Relaxed structures from a DFT study of an interstitial O2 molecule in amorphous In-Ga-Zn oxide (In:Ga:Zn = 1:3:2)

They can include metastable forms and reference structures, such as a clean host or a free molecule. Learned potentials proposed many of the starting structures, and made any amorphous part.

A periodic cell (Ga36In12O98Zn24, net moment 2 μB), relaxed in r2SCAN:
170
Lattice="12.808 0 0 0 12.808 0 0 0 12.808" pbc="T T T"
O 0.515 2.799 0.208
O 1.56 9.711 0.216
Ga 1.863 7.893 0.275
Ga 4.866 4.738 0.362
O 10.536 1.6 0.549
O 7.858 12.542 0.577
O 7.876 2.279 0.84
O 9.951 4.516 0.814
O 10.347 7.791 0.77
O 4.781 9.508 0.794
In 1.669 0.986 0.906
Ga 8.102 10.796 0.884
O 5.15 0.323 1.131
O 5.126 6.406 1.191
O 12.095 10.646 1.431
O 2.679 11.965 1.423
In 10.916 12.421 1.513
Ga 6.853 0.902 1.566
O 5.485 3.511 1.599
O 7.947 7.058 1.647
Ga 10.022 2.908 1.776
Zn 9.64 6.134 1.829
Ga 0.495 3.567 1.968
O 2.439 7.662 2.017
O 2.155 2.654 2.141
O 9.509 10.843 2.101
O 0.146 0.257 2.249
Zn 0.986 11.202 2.212
In 10.886 9.17 2.3
O 7.064 10.287 2.312
Ga 6.432 6.673 2.524
Ga 4.12 12.401 2.494
Ga 5.374 9.573 2.608
O 0.744 5.188 2.72
O 11.692 3.029 2.793
O 12.399 7.918 2.885
In 3.968 3.04 2.984
Zn 7.022 3.46 3.026
Zn 2.486 5.971 3.097
O 10.23 0.651 3.208
O 8.912 2.984 3.308
Ga 1.324 8.396 3.288
O 6.978 0.89 3.393
O 5.736 8.028 3.51
O 4.514 10.93 3.48
O 3.846 0.973 3.707
O 3.958 4.998 3.727
O 10.071 5.861 3.683
Ga 8.319 10.414 3.745
O 6.933 5.414 3.834
O 1.348 10.13 3.761
O 9.594 9.075 3.945
In 12.174 1.091 4.026
Ga 8.686 1.056 4.125
In 12.259 6.234 4.148
O 5.592 3.046 4.439
Zn 10.578 3.748 4.49
O 1.627 7.125 4.614
Ga 8.55 5.743 4.81
O 1.14 1.946 4.851
O 8.727 11.938 4.923
Zn 5.546 1.195 5.037
O 12.113 11.934 4.956
Ga 5.236 4.835 5.119
Ga 2.612 0.982 5.188
O 7.117 9.956 5.163
Ga 0.803 10.968 5.33
O 2.352 11.983 5.427
O 4.193 8.852 5.54
O 11.246 2.163 5.601
O 12.054 4.751 5.555
O 11.493 7.668 5.636
Zn 6.112 8.341 5.56
Ga 9.819 8.399 5.616
In 4.12 10.848 5.672
O 8.386 1.569 5.922
O 9.233 4.414 5.853
O 8.351 7.276 5.875
Zn 10.515 11.591 5.921
Zn 0.423 3.328 6.024
O 5.671 12.314 5.991
Ga 7.305 11.5 6.155
In 2.948 7.354 6.27
O 3.872 1.423 6.441
O 6.562 4.691 6.431
O 4.247 5.737 6.469
Zn 7.8 3.292 6.691
O 9.936 9.899 6.708
Ga 10.035 1.614 6.844
O 0.611 9.89 6.78
Ga 12.596 8.234 6.94
O 0.611 0.376 7.207
Zn 10.645 4.822 7.207
O 1.848 3.731 7.285
O 1.105 7.033 7.39
O 6.393 7.878 7.496
O 0.143 1.404 7.637
O 10.504 12.803 7.558
Ga 4.07 0.223 7.836
O 3.735 11.228 7.844
Ga 8.078 7.074 7.886
O 7.673 11.275 7.947
O 9.898 6.454 7.96
O 9.699 2.919 8.096
Zn 0.969 5.248 8.11
In 5.468 5.024 8.158
O 3.395 8.209 8.159
O 12.112 4.282 8.346
Ga 9.113 10.198 8.325
O 11.894 8.646 8.606
Ga 2.49 2.788 8.681
O 6.963 3.051 8.68
Ga 5.077 7.966 8.776
Zn 0.232 10.269 8.809
O 2.686 0.959 8.892
O 5.454 0.571 8.979
O 7.332 5.823 9.046
O 4.199 3.483 9.082
O 8.85 8.533 9.088
Ga 10.529 7.588 9.242
Zn 1.804 7.799 9.233
Ga 11.074 12.699 9.33
Ga 3.468 10.285 9.438
Ga 8.57 2.565 9.473
O 12.788 12.006 9.522
Zn 7.071 12.366 9.476
Ga 5.538 2.303 9.579
O 10.019 11.122 9.658
Ga 12.131 3.175 9.763
O 4.915 6.354 9.755
O 1.776 9.632 9.791
O 1.579 5.977 9.919
O 5.055 9.431 9.876
O 8.539 0.788 10.021
O 1.194 2.879 10.104
O 11.359 1.532 10.235
In 1.684 0.12 10.516
Zn 3.329 5.897 10.82
Ga 6.902 6.162 10.808
O 11.143 6.847 10.778
Zn 0.021 5.718 11.028
O 3.356 11.532 11.011
O 8.826 3.245 11.173
O 11.563 4.234 11.198
Zn 6.451 9.797 11.162
O 6.392 11.677 11.175
O 5.876 1.951 11.339
Ga 10.016 10.539 11.406
O 8.646 6.146 11.562
O 11.569 9.585 11.564
O 6.466 7.846 11.74
In 4.837 0.191 11.762
Zn 2.15 3.163 11.833
Ga 9.841 4.737 11.762
O 6.109 4.82 11.8
O 2.914 1.297 11.958
O 3.315 7.555 11.971
In 8.944 0.981 12.064
Zn 12.032 1.616 12.112
Zn 7.058 3.251 12.233
Ga 11.596 7.877 12.235
O 8.47 9.754 12.182
O 10.317 12.113 12.247
O 0.44 12.739 12.221
O 3.26 4.622 12.311
Zn 0.077 10.79 12.356
O 0.37 7.002 12.527
Zn 8.4 7.735 12.707
Ga 4.912 7.826 12.805
Zn 3.234 10.569 12.787

A periodic cell (Ga36In12O98Zn24, net moment 2 μB), relaxed in HSE06:
170
Lattice="12.808 0 0 0 12.808 0 0 0 12.808" pbc="T T T"
Ga 4.915 7.821 0.006
O 0.511 2.792 0.219
O 1.56 9.709 0.214
Ga 1.857 7.894 0.28
Ga 4.875 4.744 0.363
O 10.526 1.595 0.559
O 7.838 12.512 0.577
O 7.839 2.244 0.793
O 9.955 4.511 0.822
O 10.349 7.8 0.783
O 4.786 9.502 0.797
In 1.655 0.982 0.909
Ga 8.117 10.782 0.901
O 5.143 0.312 1.122
O 5.139 6.405 1.196
O 12.09 10.645 1.446
O 2.669 11.972 1.424
In 10.915 12.415 1.529
Ga 6.845 0.883 1.558
O 5.478 3.517 1.599
O 7.946 7.051 1.654
Ga 10.052 2.913 1.784
Zn 9.64 6.131 1.835
Ga 0.501 3.558 1.978
O 2.415 7.651 2.019
O 2.158 2.645 2.136
O 9.517 10.836 2.112
Zn 0.982 11.206 2.219
O 0.137 0.259 2.25
In 10.892 9.168 2.307
O 7.081 10.265 2.322
Ga 6.436 6.674 2.536
Ga 4.114 12.398 2.484
Ga 5.383 9.575 2.606
O 0.731 5.175 2.737
O 11.701 3.019 2.798
O 12.385 7.912 2.911
In 3.97 3.036 2.969
Zn 7.016 3.453 3.035
Zn 2.472 5.966 3.111
O 10.234 0.642 3.213
O 8.914 2.974 3.285
Ga 1.312 8.384 3.293
O 6.986 0.9 3.378
O 5.731 8.03 3.507
O 4.521 10.933 3.466
O 3.841 0.972 3.689
O 3.937 4.973 3.733
O 10.069 5.847 3.69
O 6.934 5.416 3.846
O 1.331 10.117 3.755
Ga 8.329 10.403 3.755
In 12.171 1.084 4.03
O 9.615 9.08 3.953
Ga 8.689 1.058 4.119
In 12.247 6.229 4.154
O 5.577 3.039 4.426
Zn 10.573 3.736 4.507
O 1.631 7.129 4.62
O 1.138 1.932 4.844
Ga 8.554 5.741 4.819
O 8.725 11.933 4.919
Zn 5.538 1.185 5.024
O 12.119 11.935 4.954
Ga 5.221 4.819 5.116
Ga 2.61 0.967 5.163
O 7.144 9.941 5.175
Ga 0.801 10.961 5.317
O 2.352 11.971 5.4
O 12.054 4.745 5.549
O 4.186 8.877 5.537
O 11.243 2.148 5.593
Zn 6.097 8.355 5.564
Ga 9.825 8.4 5.623
O 11.491 7.654 5.652
In 4.12 10.863 5.665
O 8.398 1.57 5.912
O 9.223 4.41 5.863
O 8.372 7.268 5.886
Zn 10.517 11.595 5.916
Zn 0.465 3.352 5.991
O 5.681 12.293 5.957
Ga 7.312 11.493 6.152
In 2.955 7.372 6.261
O 3.858 1.395 6.422
O 6.52 4.644 6.441
O 4.256 5.77 6.447
Zn 7.803 3.287 6.725
O 9.947 9.902 6.709
Ga 10.037 1.61 6.838
O 0.601 9.892 6.766
Ga 12.605 8.234 6.936
O 0.635 0.363 7.199
Zn 10.639 4.819 7.223
O 1.848 3.739 7.293
O 1.119 7.041 7.377
O 6.392 7.878 7.495
O 10.519 0 7.561
O 0.172 1.359 7.651
Ga 4.048 0.235 7.841
O 3.726 11.245 7.839
Ga 8.079 7.088 7.895
O 7.693 11.289 7.94
O 9.885 6.447 7.983
O 9.71 2.898 8.101
In 5.447 5.053 8.145
Zn 0.967 5.258 8.118
O 3.404 8.232 8.137
Ga 9.132 10.217 8.322
O 12.11 4.298 8.364
O 11.902 8.644 8.596
Ga 2.493 2.808 8.691
O 7.002 3.048 8.694
Ga 5.074 7.969 8.77
Zn 0.247 10.271 8.796
O 5.477 0.592 8.908
O 2.691 0.98 8.92
O 4.216 3.485 9.038
O 7.303 5.852 9.05
O 8.864 8.55 9.072
Ga 10.533 7.598 9.234
Zn 1.817 7.808 9.21
Ga 11.1 12.704 9.328
Ga 3.475 10.29 9.425
Ga 5.549 2.306 9.534
Ga 8.595 2.55 9.488
O 12.806 12.009 9.524
Zn 7.066 12.381 9.469
O 4.881 6.358 9.731
O 10.03 11.137 9.666
Ga 12.144 3.194 9.777
O 1.79 9.641 9.777
O 1.572 6.001 9.922
O 5.054 9.433 9.864
O 8.533 0.79 10.062
O 1.208 2.927 10.107
O 11.386 1.538 10.229
In 1.695 0.104 10.528
Zn 3.317 5.902 10.831
Ga 6.917 6.162 10.819
O 11.141 6.88 10.775
Zn 0.009 5.749 11.028
O 3.359 11.538 11.01
O 8.828 3.251 11.175
O 11.559 4.255 11.198
Zn 6.439 9.806 11.158
O 6.357 11.689 11.155
O 5.824 1.957 11.301
Ga 10.01 10.553 11.412
O 8.655 6.145 11.57
O 11.553 9.597 11.582
O 6.46 7.844 11.739
In 4.827 0.201 11.766
Ga 9.838 4.726 11.775
O 6.115 4.832 11.806
Zn 2.153 3.154 11.852
O 2.898 1.282 11.971
O 3.316 7.55 11.993
In 8.931 0.967 12.095
Zn 12.024 1.6 12.122
Zn 7.036 3.228 12.186
Ga 11.585 7.89 12.239
O 8.469 9.76 12.187
O 0.443 12.736 12.22
O 3.274 4.614 12.311
O 10.306 12.112 12.276
Zn 0.07 10.786 12.373
O 0.357 7.021 12.536
Zn 8.397 7.734 12.715
Zn 3.23 10.567 12.79

A periodic cell (Ga36In12O98Zn24, charge -1, net moment 1 μB), relaxed in r2SCAN:
170
Lattice="12.808 0 0 0 12.808 0 0 0 12.808" pbc="T T T"
Ga 4.912 7.864 0.002
O 0.537 2.898 0.242
Ga 1.835 7.845 0.24
O 1.57 9.671 0.215
Ga 4.811 4.787 0.344
O 10.482 1.639 0.402
O 7.874 12.677 0.502
O 10.353 7.741 0.768
O 4.795 9.548 0.788
Ga 8.17 10.916 0.815
In 1.585 0.999 0.856
O 9.934 4.414 0.882
O 5.195 0.343 1.188
O 7.795 2.454 1.165
O 5.118 6.443 1.196
O 12.104 10.618 1.375
O 2.676 11.997 1.412
In 10.989 12.454 1.37
O 5.361 3.547 1.571
Ga 6.914 0.883 1.682
O 7.968 7.026 1.66
Ga 9.874 2.712 1.859
Zn 9.634 6.053 1.856
Ga 0.458 3.558 2.038
O 2.37 7.628 2
O 9.543 10.901 2.069
O 0.111 0.248 2.237
O 2.078 2.596 2.218
Zn 0.985 11.187 2.154
In 10.874 9.178 2.257
O 7.094 10.438 2.253
Ga 6.431 6.709 2.522
Ga 4.093 12.439 2.505
Ga 5.436 9.667 2.583
O 11.659 2.992 2.817
O 0.696 5.172 2.807
O 10.07 0.823 2.874
Zn 6.99 3.465 2.946
O 12.34 7.9 2.926
In 3.917 3.039 2.985
Zn 2.44 5.983 3.115
Ga 1.268 8.393 3.27
O 7.039 0.855 3.502
O 8.864 3.067 3.474
O 5.802 8.118 3.475
O 4.514 10.967 3.482
O 3.806 0.986 3.741
O 3.891 4.994 3.741
O 10.03 5.854 3.74
O 1.33 10.136 3.733
Ga 8.369 10.531 3.697
O 6.876 5.436 3.835
O 9.611 9.151 3.93
In 12.072 1.092 3.972
In 12.205 6.198 4.195
Ga 8.788 1.171 4.255
O 5.572 3.071 4.413
Zn 10.495 3.739 4.527
O 1.608 7.154 4.619
O 1.019 1.888 4.906
Ga 8.484 5.728 4.852
O 12.078 11.938 4.879
O 8.815 12.033 4.919
Zn 5.572 1.219 5.025
Ga 5.207 4.862 5.091
O 7.16 10.075 5.11
Ga 2.55 0.985 5.21
O 10.597 1.822 5.302
Ga 0.775 10.997 5.291
Zn 6.198 8.427 5.533
O 4.256 8.893 5.537
O 2.324 11.986 5.468
O 11.995 4.615 5.58
Ga 9.78 8.412 5.585
O 11.438 7.614 5.662
In 4.132 10.888 5.687
O 8.275 7.327 5.823
Zn 10.546 11.594 5.934
O 9.173 4.435 5.957
O 5.655 12.353 6.003
O 8.113 1.507 6.121
Zn 0.539 3.342 6.06
Ga 7.335 11.621 6.119
In 2.972 7.413 6.24
O 3.813 1.46 6.447
O 6.522 4.754 6.422
O 4.232 5.775 6.453
Zn 7.657 3.295 6.643
O 0.537 9.92 6.741
O 9.941 9.891 6.703
Ga 9.836 1.563 6.947
Ga 12.567 8.246 6.918
Zn 10.623 4.904 7.238
O 1.918 3.857 7.301
O 1.129 7.106 7.344
O 6.4 7.975 7.508
O 12.461 2.238 7.649
O 10.403 12.751 7.568
O 12.767 0.943 7.687
Ga 3.989 0.283 7.858
O 9.834 6.563 7.907
Ga 8.042 7.154 7.914
O 3.735 11.272 7.873
O 7.655 11.301 7.914
Zn 0.991 5.335 8.085
O 3.413 8.247 8.136
O 9.801 2.926 8.203
In 5.428 5.053 8.16
Ga 9.123 10.263 8.312
O 12.027 4.739 8.585
O 11.918 8.621 8.611
Ga 2.437 2.838 8.705
O 6.907 3.136 8.701
Ga 5.078 8.003 8.783
Zn 0.285 10.225 8.779
O 2.57 0.998 8.872
O 5.369 0.63 9.014
O 4.163 3.511 9.121
O 7.308 5.881 9.06
O 8.854 8.61 9.135
Ga 10.514 7.614 9.237
Zn 1.834 7.826 9.22
Ga 11.25 12.714 9.236
Zn 6.978 12.37 9.421
Ga 8.509 2.635 9.474
Ga 12.021 3.113 9.452
Ga 3.495 10.34 9.477
Ga 5.51 2.35 9.637
O 10.069 11.155 9.628
O 0.029 11.884 9.61
O 4.894 6.382 9.749
O 1.819 9.642 9.811
O 8.412 0.835 9.908
O 1.578 6.027 9.899
O 5.067 9.453 9.903
O 1.11 2.982 10.071
O 11.331 1.509 10.22
In 1.651 0.139 10.542
Zn 12.711 5.628 10.806
Zn 3.3 5.932 10.806
Ga 6.887 6.146 10.838
O 11.081 6.799 10.757
O 3.373 11.57 11.037
O 8.739 3.181 11.236
O 11.449 4.097 11.157
Zn 6.49 9.807 11.17
O 6.394 11.695 11.166
Ga 10.037 10.463 11.326
O 5.868 1.968 11.387
O 11.573 9.504 11.539
O 8.62 6.098 11.614
In 4.844 0.209 11.819
Zn 2.117 3.211 11.788
Ga 9.772 4.666 11.843
O 6.097 4.792 11.816
O 6.473 7.843 11.754
In 9.033 0.898 11.867
O 2.894 1.353 11.952
Zn 11.846 2.295 12.036
O 3.326 7.574 11.97
Ga 11.598 7.794 12.221
O 8.468 9.755 12.171
O 10.248 12.009 12.234
O 0.485 12.643 12.246
O 3.211 4.672 12.295
Zn 0.105 10.731 12.276
Zn 7.019 3.201 12.381
O 0.374 6.924 12.448
Zn 8.407 7.73 12.729
Zn 3.217 10.58 12.795

A periodic cell (Ga36In12O98Zn24, charge -1, net moment 1 μB), relaxed in HSE06:
170
Lattice="12.808 0 0 0 12.808 0 0 0 12.808" pbc="T T T"
Ga 4.914 7.856 0.012
O 0.531 2.886 0.246
O 1.573 9.663 0.222
Ga 4.819 4.792 0.347
Ga 1.829 7.841 0.253
O 10.482 1.631 0.408
O 7.843 12.642 0.511
In 1.568 0.988 0.849
O 10.353 7.749 0.779
O 4.8 9.54 0.79
Ga 8.181 10.898 0.832
O 9.937 4.406 0.886
O 7.787 2.419 1.127
O 5.182 0.342 1.179
O 5.128 6.44 1.203
O 12.097 10.612 1.394
O 2.667 12.001 1.414
In 10.986 12.441 1.388
O 5.359 3.55 1.569
Ga 6.899 0.873 1.675
O 7.963 7.011 1.666
Ga 9.892 2.708 1.861
Zn 9.633 6.047 1.858
Ga 0.46 3.545 2.041
O 2.345 7.614 2.01
O 9.549 10.888 2.08
O 0.101 0.246 2.233
O 2.082 2.587 2.199
Zn 0.983 11.188 2.16
In 10.879 9.17 2.267
O 7.109 10.412 2.265
Ga 6.431 6.709 2.537
Ga 4.085 12.44 2.498
Ga 5.439 9.669 2.583
O 11.663 2.977 2.813
O 0.679 5.157 2.82
O 10.074 0.814 2.875
In 3.914 3.033 2.968
Zn 6.984 3.447 2.953
O 12.327 7.893 2.951
Zn 2.42 5.973 3.136
Ga 1.256 8.383 3.28
O 7.039 0.864 3.488
O 8.864 3.057 3.45
O 5.795 8.12 3.474
O 4.52 10.974 3.469
O 3.796 0.986 3.728
O 3.868 4.964 3.747
O 10.027 5.842 3.743
O 1.31 10.125 3.731
Ga 8.376 10.515 3.707
O 6.871 5.442 3.856
O 9.626 9.147 3.938
In 12.075 1.091 3.97
Ga 8.784 1.167 4.244
In 12.19 6.189 4.199
O 5.556 3.062 4.389
Zn 10.482 3.728 4.537
O 1.611 7.158 4.628
O 1.02 1.888 4.894
Ga 8.488 5.732 4.855
O 8.812 12.026 4.912
O 12.086 11.95 4.882
Zn 5.567 1.215 5.013
Ga 5.195 4.846 5.086
O 7.181 10.063 5.122
Ga 2.543 0.978 5.195
O 10.603 1.816 5.292
Ga 0.773 10.996 5.284
O 2.323 11.98 5.447
Zn 6.176 8.443 5.538
O 4.242 8.926 5.531
O 11.992 4.611 5.572
Ga 9.787 8.413 5.592
O 11.436 7.601 5.677
In 4.13 10.91 5.681
O 8.296 7.32 5.836
Zn 10.548 11.6 5.928
O 9.158 4.436 5.957
O 5.665 12.339 5.974
O 8.121 1.507 6.099
Zn 0.559 3.354 6.051
Ga 7.34 11.615 6.117
In 2.977 7.439 6.233
O 3.798 1.439 6.436
O 6.464 4.682 6.442
O 4.248 5.824 6.423
Zn 7.68 3.293 6.71
O 0.525 9.924 6.727
O 9.952 9.895 6.701
Ga 9.833 1.548 6.928
Ga 12.575 8.247 6.913
Zn 10.617 4.901 7.242
O 1.928 3.875 7.305
O 1.142 7.118 7.336
O 6.398 7.977 7.504
O 12.5 2.242 7.647
O 10.411 12.753 7.57
O 12.787 0.968 7.66
Ga 3.978 0.297 7.867
O 9.819 6.547 7.934
Ga 8.039 7.168 7.923
O 3.731 11.292 7.868
O 7.676 11.315 7.909
In 5.394 5.081 8.146
Zn 0.995 5.349 8.098
O 3.417 8.288 8.116
O 9.787 2.901 8.182
Ga 9.141 10.281 8.308
O 12.031 4.733 8.579
O 11.921 8.623 8.6
Ga 2.455 2.856 8.705
O 6.964 3.124 8.727
Ga 5.071 8.006 8.773
Zn 0.289 10.239 8.764
O 2.585 1.019 8.905
O 5.398 0.649 8.96
O 4.192 3.509 9.085
O 7.268 5.914 9.065
O 8.866 8.623 9.113
Ga 10.518 7.622 9.226
Zn 1.841 7.846 9.197
Ga 11.256 12.728 9.235
Zn 6.984 12.383 9.422
Ga 8.552 2.6 9.497
Ga 12.073 3.124 9.454
Ga 3.501 10.341 9.458
Ga 5.536 2.354 9.605
O 10.082 11.161 9.636
O 0.042 11.909 9.581
O 4.841 6.388 9.713
O 1.824 9.662 9.794
O 1.567 6.062 9.903
O 5.064 9.451 9.894
O 8.436 0.818 9.965
O 1.14 3.041 10.068
O 11.37 1.53 10.2
In 1.667 0.108 10.547
Zn 12.706 5.655 10.817
Zn 3.283 5.939 10.817
Ga 6.908 6.144 10.85
O 11.081 6.828 10.753
O 3.382 11.57 11.035
O 8.75 3.175 11.247
O 11.452 4.112 11.159
Zn 6.474 9.814 11.17
O 6.362 11.703 11.153
Ga 10.029 10.479 11.335
O 5.842 1.967 11.363
O 8.633 6.093 11.619
O 11.555 9.516 11.557
In 4.837 0.217 11.819
Zn 2.125 3.196 11.807
O 6.101 4.805 11.82
O 6.466 7.834 11.754
In 9.001 0.894 11.929
Ga 9.774 4.654 11.852
O 2.881 1.335 11.96
Zn 11.828 2.31 12.033
O 3.324 7.565 11.997
Ga 11.585 7.805 12.224
O 8.463 9.758 12.175
O 0.5 12.62 12.239
O 3.227 4.663 12.293
Zn 0.102 10.716 12.299
O 10.225 12.009 12.268
Zn 7.004 3.191 12.356
O 0.359 6.941 12.462
Zn 8.403 7.725 12.74
Zn 3.213 10.577 12.797

A periodic cell (Ga36In12O98Zn24, charge -2), relaxed in r2SCAN:
170
Lattice="12.808 0 0 0 12.808 0 0 0 12.808" pbc="T T T"
Ga 4.924 7.879 0.002
Ga 1.854 7.838 0.225
O 1.592 9.667 0.205
O 0.579 2.924 0.276
O 10.547 1.656 0.408
Ga 4.866 4.824 0.369
O 7.926 12.723 0.437
O 10.404 7.74 0.761
O 4.814 9.565 0.779
Ga 8.26 10.972 0.772
In 1.612 1 0.893
O 9.938 4.413 0.894
O 5.271 0.309 1.215
O 7.8 2.473 1.202
O 5.157 6.479 1.214
O 12.144 10.629 1.385
O 2.706 11.985 1.433
In 11.029 12.475 1.378
O 5.383 3.563 1.58
Ga 6.998 0.855 1.696
O 8.012 7.045 1.658
Ga 9.86 2.682 1.852
Zn 9.666 6.058 1.862
O 2.403 7.634 1.987
Ga 0.481 3.571 2.054
O 9.585 10.909 2.084
O 2.106 2.614 2.243
In 10.902 9.185 2.248
O 7.143 10.489 2.215
Zn 1.021 11.181 2.163
O 0.146 0.243 2.259
Ga 6.478 6.739 2.529
Ga 4.139 12.429 2.505
Ga 5.5 9.698 2.556
O 10.025 0.837 2.807
O 11.686 2.999 2.826
O 0.722 5.2 2.788
Zn 7.013 3.475 2.926
O 12.381 7.929 2.931
In 3.947 3.051 2.993
Zn 2.475 5.983 3.093
Ga 1.316 8.403 3.265
O 7.078 0.862 3.527
O 8.873 3.121 3.47
O 5.856 8.157 3.466
O 4.553 10.957 3.488
O 3.848 0.989 3.718
O 3.931 5.014 3.737
O 10.057 5.88 3.749
O 1.378 10.141 3.744
Ga 8.405 10.547 3.682
O 6.902 5.461 3.84
O 9.641 9.155 3.929
In 12.108 1.109 3.971
In 12.248 6.227 4.187
Ga 8.825 1.195 4.281
O 5.608 3.079 4.419
Zn 10.526 3.771 4.476
O 1.646 7.154 4.608
O 1.073 1.889 4.868
Ga 8.508 5.73 4.87
O 8.844 12.039 4.92
O 12.117 11.962 4.902
Zn 5.594 1.211 5.023
O 10.518 1.803 5.135
Ga 5.254 4.861 5.09
O 7.198 10.077 5.097
Ga 2.595 0.988 5.184
Ga 0.813 11.008 5.295
Zn 6.238 8.435 5.537
O 2.369 11.989 5.471
O 12.037 4.648 5.555
Ga 9.802 8.428 5.591
O 4.284 8.856 5.559
O 11.465 7.629 5.671
In 4.169 10.858 5.687
O 8.292 7.342 5.823
Zn 10.569 11.624 5.947
O 9.246 4.455 5.978
O 5.692 12.333 5.998
Zn 0.471 3.247 6.122
Ga 7.377 11.616 6.123
O 8.222 1.544 6.198
In 2.993 7.353 6.24
O 3.885 1.446 6.396
O 6.593 4.791 6.413
O 4.243 5.699 6.464
Zn 7.692 3.3 6.587
O 0.585 9.931 6.741
O 9.971 9.906 6.708
Ga 10.058 1.642 6.932
Ga 12.597 8.272 6.928
O 11.982 2.07 7.058
Zn 10.744 5.067 7.132
O 1.111 7.067 7.335
O 1.821 3.761 7.37
O 6.418 7.987 7.526
O 10.396 12.747 7.574
Ga 4.02 0.264 7.814
O 9.877 6.643 7.88
Ga 8.065 7.183 7.928
O 3.785 11.243 7.866
O 7.661 11.275 7.918
Zn 0.967 5.293 8.084
O 3.418 8.109 8.134
In 5.465 5.019 8.17
Ga 9.175 10.314 8.325
O 12.405 1.779 8.421
O 9.791 2.921 8.374
O 11.987 4.732 8.616
O 11.96 8.671 8.62
O 6.809 3.172 8.7
O 2.602 0.953 8.8
Ga 2.359 2.789 8.792
Ga 5.082 7.99 8.794
Zn 0.313 10.298 8.793
O 5.374 0.626 8.987
O 4.105 3.523 9.131
O 7.357 5.89 9.061
Ga 11.309 0.033 9.196
Ga 10.546 7.67 9.236
Zn 1.825 7.803 9.214
O 8.887 8.651 9.152
Ga 11.464 3.114 9.398
Zn 6.939 12.329 9.416
Ga 8.361 2.614 9.496
Ga 3.499 10.399 9.519
O 0.099 12.021 9.507
Ga 5.422 2.337 9.637
O 10.12 11.188 9.644
O 4.946 6.358 9.774
O 1.84 9.628 9.772
O 8.272 0.839 9.928
O 1.581 5.982 9.894
O 5.042 9.44 9.909
O 1.265 2.723 10.311
In 1.632 0.349 10.547
O 11.017 1.404 10.475
Zn 12.663 5.562 10.701
O 11.112 6.818 10.733
Zn 3.313 5.919 10.799
Ga 6.895 6.146 10.837
O 3.363 11.6 11.043
O 11.358 4.065 11.117
O 8.673 3.185 11.243
Zn 6.489 9.784 11.177
O 6.37 11.657 11.169
Ga 10.078 10.431 11.304
O 5.793 1.986 11.387
O 11.633 9.501 11.533
O 8.636 6.122 11.61
In 9.215 0.881 11.764
O 6.143 4.794 11.846
O 6.485 7.846 11.755
In 4.872 0.187 11.866
Zn 2.257 3.21 11.891
Ga 9.704 4.641 11.874
Zn 11.943 2.307 12.028
O 3.348 7.576 11.957
O 2.986 1.324 12.083
Ga 11.65 7.782 12.209
O 8.502 9.741 12.164
O 0.497 12.673 12.248
Zn 0.137 10.757 12.284
O 10.235 11.917 12.316
Zn 6.99 3.132 12.395
O 3.252 4.731 12.356
O 0.411 6.9 12.434
Zn 8.441 7.748 12.725
Zn 3.225 10.599 12.78
